Relaxed structures: I4/mmm La2BiO2(101) on F-43m ZnS(110)

4 cells of La2BiO2(101) on 6 of ZnS(110), with [11-1] along [1-10]; the film is strained by +3.6% and −1.0% in the plane and −1.2% along its normal. The learned potential PET-MAD placed the film on the substrate, for up to three pairs of terminations. DFT then relaxed up to 6 Å on each side of the interface, with the rest of the substrate held and the rest of the film rigid, and the same atoms of each slab alone.

The strained slab of I4/mmm La2BiO2(101) alone (12 Bi, 24 La and 24 O atoms), relaxed in r2SCAN+rVV10:
60
Lattice="-7.595 0 0 -3.7975 -16.1114 0 0 0 23.04" pbc="T T F"
O -7.441 -10.15 6.649
O -6.486 -14.183 6.655
O -8.384 -6.123 6.651
O -1.732 -2.089 6.656
La -5.028 -15.959 7.076
La -5.989 -11.937 7.061
La -6.939 -7.91 7.061
La -7.88 -3.874 7.068
La -8.208 -14.608 8.279
La -9.161 -10.579 8.277
La -2.509 -6.547 8.276
La -3.457 -2.518 8.279
O -7.601 -12.334 8.548
O -8.551 -8.302 8.548
O -1.903 -4.274 8.549
O -2.845 -0.246 8.559
Bi -3.759 -13.356 9.198
Bi -4.709 -9.36 9.194
Bi -5.662 -5.315 9.204
Bi -6.602 -1.31 9.2
O -7.6 -14.468 10.474
O -8.546 -10.439 10.473
O -1.904 -6.413 10.473
O -2.847 -2.383 10.476
La -6.989 -12.197 10.92
La -7.94 -8.17 10.92
La -1.29 -4.141 10.923
La -2.241 -0.114 10.928
La -9.417 -14.905 12.029
La -2.772 -10.877 12.029
La -3.721 -6.85 12.029
La -4.67 -2.822 12.029
O -8.796 -12.634 12.307
O -2.151 -8.606 12.307
O -3.1 -4.579 12.307
O -4.05 -0.551 12.307
Bi -5.007 -13.738 13.522
Bi -5.957 -9.71 13.522
Bi -6.906 -5.683 13.522
Bi -7.856 -1.655 13.522
O -8.843 -14.776 14.274
O -9.792 -10.748 14.274
O -3.146 -6.72 14.274
O -4.096 -2.693 14.274
La -8.199 -12.486 14.648
La -9.148 -8.458 14.648
La -2.502 -4.431 14.648
La -3.452 -0.403 14.648
La -10.262 -15.146 16.083
La -3.616 -11.118 16.083
La -4.566 -7.09 16.083
La -5.515 -3.063 16.083
O -9.771 -12.904 16.259
O -3.125 -8.876 16.259
O -4.074 -4.848 16.259
O -5.024 -0.821 16.259
Bi -5.788 -13.932 16.426
Bi -6.737 -9.904 16.426
Bi -7.687 -5.876 16.426
Bi -1.041 -1.848 16.426

The interface (12 Bi, 24 La, 24 O, 60 S and 60 Zn atoms), relaxed in r2SCAN+rVV10:
180
Lattice="-7.595 0 0 -3.7975 -16.1114 0 0 0 43.2" pbc="T T F"
S -7.597 -11.991 6.702
S -3.799 -11.991 6.702
S -7.597 -6.62 6.702
S -3.799 -6.62 6.702
S -7.597 -1.25 6.702
S -3.799 -1.25 6.702
Zn -9.497 -13.044 7.267
Zn -5.699 -13.044 7.267
Zn -5.699 -7.673 7.267
Zn -1.902 -7.673 7.267
Zn -5.699 -2.303 7.267
Zn -1.902 -2.303 7.267
Zn -7.593 -10.745 8.642
Zn -3.796 -10.745 8.642
Zn -7.593 -5.375 8.642
Zn -3.796 -5.375 8.642
Zn -7.593 -0.004 8.642
Zn -3.796 -0.004 8.642
S -9.493 -14.768 8.743
S -5.695 -14.768 8.743
S -9.493 -9.398 8.743
S -5.695 -9.398 8.743
S -5.695 -4.027 8.743
S -1.898 -4.027 8.743
Zn -9.493 -13.416 10.649
Zn -5.695 -13.416 10.649
S -7.594 -12.064 10.6
S -3.796 -12.064 10.6
Zn -5.695 -8.045 10.649
Zn -1.898 -8.045 10.649
S -7.594 -6.694 10.6
S -3.796 -6.694 10.6
Zn -5.695 -2.675 10.649
Zn -1.898 -2.675 10.649
S -7.594 -1.323 10.6
S -3.796 -1.323 10.6
S -9.494 -14.769 12.52
S -5.696 -14.769 12.52
Zn -7.595 -10.741 12.52
Zn -3.798 -10.741 12.52
S -9.494 -9.398 12.52
S -5.696 -9.398 12.52
Zn -7.595 -5.37 12.52
Zn -3.798 -5.37 12.52
S -5.696 -4.028 12.52
S -1.899 -4.028 12.52
Zn -3.798 0 12.52
Zn 0 0 12.52
Zn -9.494 -13.426 14.419
Zn -5.696 -13.426 14.419
S -7.595 -12.084 14.419
S -3.797 -12.084 14.419
Zn -5.696 -8.056 14.419
Zn -1.899 -8.056 14.419
S -7.595 -6.713 14.419
S -3.797 -6.713 14.419
Zn -5.696 -2.685 14.419
Zn -1.899 -2.685 14.419
S -7.595 -1.343 14.419
S -3.798 -1.343 14.419
S -9.494 -14.769 16.318
S -5.696 -14.769 16.318
Zn -7.595 -10.741 16.318
Zn -3.798 -10.741 16.318
S -9.494 -9.398 16.318
S -5.696 -9.398 16.318
Zn -7.595 -5.37 16.318
Zn -3.798 -5.37 16.318
S -5.696 -4.028 16.318
S -1.899 -4.028 16.318
Zn -3.798 0 16.318
Zn 0 0 16.318
Zn -9.494 -13.426 18.216
Zn -5.696 -13.426 18.216
S -7.595 -12.084 18.216
S -3.797 -12.084 18.216
Zn -5.696 -8.056 18.216
Zn -1.899 -8.056 18.216
S -7.595 -6.713 18.216
S -3.797 -6.713 18.216
Zn -5.696 -2.685 18.216
Zn -1.899 -2.685 18.216
S -7.595 -1.343 18.216
S -3.798 -1.343 18.216
Zn -7.582 -16.092 20.115
Zn -3.798 -16.095 20.107
S -9.489 -14.753 20.135
S -5.69 -14.746 20.126
Zn -7.59 -10.753 20.133
Zn -3.802 -10.757 20.111
S -9.494 -9.42 20.1
S -5.691 -9.413 20.089
Zn -3.78 -5.369 20.098
Zn -7.594 -5.347 20.065
S -5.687 -4.012 20.114
S -1.893 -3.994 20.166
S -7.552 -6.811 21.899
Zn -9.476 -13.372 22.041
S -3.829 -12.088 22.015
Zn -9.434 -8.151 22.048
Zn -5.657 -8.152 22.041
S -3.744 -6.806 21.959
Zn -5.661 -2.59 21.987
S -3.777 -1.283 22.046
Zn -5.777 -13.426 22.067
S -7.603 -12.027 22.065
Zn -1.905 -2.652 22.127
S -7.604 -1.29 22.077
Zn -7.549 -5.102 23.323
Zn -3.918 -15.599 23.519
Zn -3.712 -5.128 23.455
Zn -3.736 -10.479 23.636
S -5.643 -4.024 23.805
Zn -7.712 -16.031 23.965
S -9.58 -14.569 24.001
S -5.847 -14.606 24.033
S -9.38 -9.41 23.98
S -5.651 -9.365 23.971
S -1.815 -4.061 24.038
Zn -7.486 -10.83 24.111
Bi -6.987 -12.415 26.419
Bi -4.107 -0.936 26.439
O -3.087 -11.216 26.748
Bi -6.127 -8.129 26.663
Bi -5.147 -3.981 26.824
O -4.054 -15.257 26.902
La -10.219 -13.463 26.89
La -9.263 -9.34 26.943
O -2.156 -7.085 26.907
La -8.289 -5.344 27.058
O -1.102 -3.137 27.111
La -7.339 -1.344 27.146
La -4.645 -10.783 28.397
La -5.658 -14.834 28.481
La -3.701 -6.734 28.524
La -2.667 -2.757 28.697
O -4.035 -13.081 28.805
O -3.077 -9.031 28.841
O -2.033 -5.061 28.974
O -1.131 -0.952 28.99
Bi -7.862 -11.701 29.497
Bi -6.975 -8.186 29.714
Bi -8.848 -15.806 29.871
Bi -5.949 -4.015 29.869
O -5.024 -14.907 30.836
O -4.085 -10.917 30.817
O -3.105 -6.909 30.884
La -3.426 -13.197 31.039
O -2.051 -2.885 30.986
La -2.498 -9.185 31.071
La -1.467 -5.183 31.189
La -0.486 -1.07 31.188
La -6.761 -14.519 32.298
La -5.811 -10.491 32.298
La -4.862 -6.463 32.298
La -3.913 -2.435 32.298
O -5.185 -12.763 32.732
O -4.235 -8.735 32.732
O -3.286 -4.707 32.732
O -2.337 -0.679 32.732
Bi -10.051 -15.671 34.124
Bi -9.102 -11.643 34.124
Bi -8.152 -7.615 34.124
Bi -7.203 -3.587 34.124
O -6.186 -14.639 34.664
O -5.236 -10.612 34.664
O -4.287 -6.584 34.664
O -3.338 -2.556 34.664
La -4.617 -12.888 34.949
La -3.667 -8.861 34.949
La -2.718 -4.833 34.949
La -1.768 -0.805 34.949
La -7.764 -14.253 36.174
La -6.815 -10.225 36.174
La -5.865 -6.197 36.174
La -4.916 -2.169 36.174
O -6.305 -12.467 36.587
O -5.356 -8.439 36.587
O -4.406 -4.412 36.587
O -3.457 -0.384 36.587

The strained slab of I4/mmm La2BiO2(101) alone (12 Bi, 24 La and 24 O atoms), relaxed in r2SCAN+rVV10:
60
Lattice="-7.595 0 0 -3.7975 -16.1114 0 0 0 23.04" pbc="T T F"
Bi -7.074 -12.095 6.712
Bi -6.155 -8.176 6.724
Bi -5.219 -4.264 6.704
Bi -4.236 -0.096 6.703
O -4.008 -15.209 6.806
O -3.079 -11.191 6.811
O -2.162 -7.16 6.787
O -1.198 -3.115 6.782
La -8.337 -5.366 6.944
La -10.141 -13.443 7.011
La -9.26 -9.398 6.964
La -7.315 -1.354 6.994
La -5.59 -14.79 8.406
La -2.769 -2.704 8.398
La -4.619 -10.785 8.458
La -3.694 -6.756 8.456
O -3.951 -13.074 8.824
O -2.997 -9.052 8.828
O -2.07 -5.016 8.803
O -1.121 -0.987 8.802
Bi -8.828 -16.052 9.625
Bi -5.971 -3.901 9.624
Bi -7.875 -12.077 9.651
Bi -6.916 -7.946 9.666
O -4.978 -14.955 10.769
O -4.004 -10.931 10.795
O -3.059 -6.898 10.787
O -2.139 -2.864 10.757
La -3.371 -13.22 11.037
La -2.404 -9.184 11.041
La -1.471 -5.14 11.012
La -0.538 -1.122 11.012
La -6.758 -14.525 12.158
La -5.808 -10.497 12.158
La -4.859 -6.47 12.158
La -3.91 -2.442 12.158
O -5.182 -12.769 12.592
O -4.232 -8.742 12.592
O -3.283 -4.714 12.592
O -2.334 -0.686 12.592
Bi -10.049 -15.677 13.984
Bi -9.099 -11.649 13.984
Bi -8.15 -7.622 13.984
Bi -7.2 -3.594 13.984
O -6.183 -14.646 14.524
O -5.234 -10.618 14.524
O -4.284 -6.59 14.524
O -3.335 -2.563 14.524
La -4.614 -12.895 14.809
La -3.664 -8.867 14.809
La -2.715 -4.839 14.809
La -1.766 -0.811 14.809
La -7.762 -14.26 16.034
La -6.812 -10.232 16.034
La -5.863 -6.204 16.034
La -4.913 -2.176 16.034
O -6.302 -12.474 16.447
O -5.353 -8.446 16.447
O -4.404 -4.418 16.447
O -3.454 -0.39 16.447
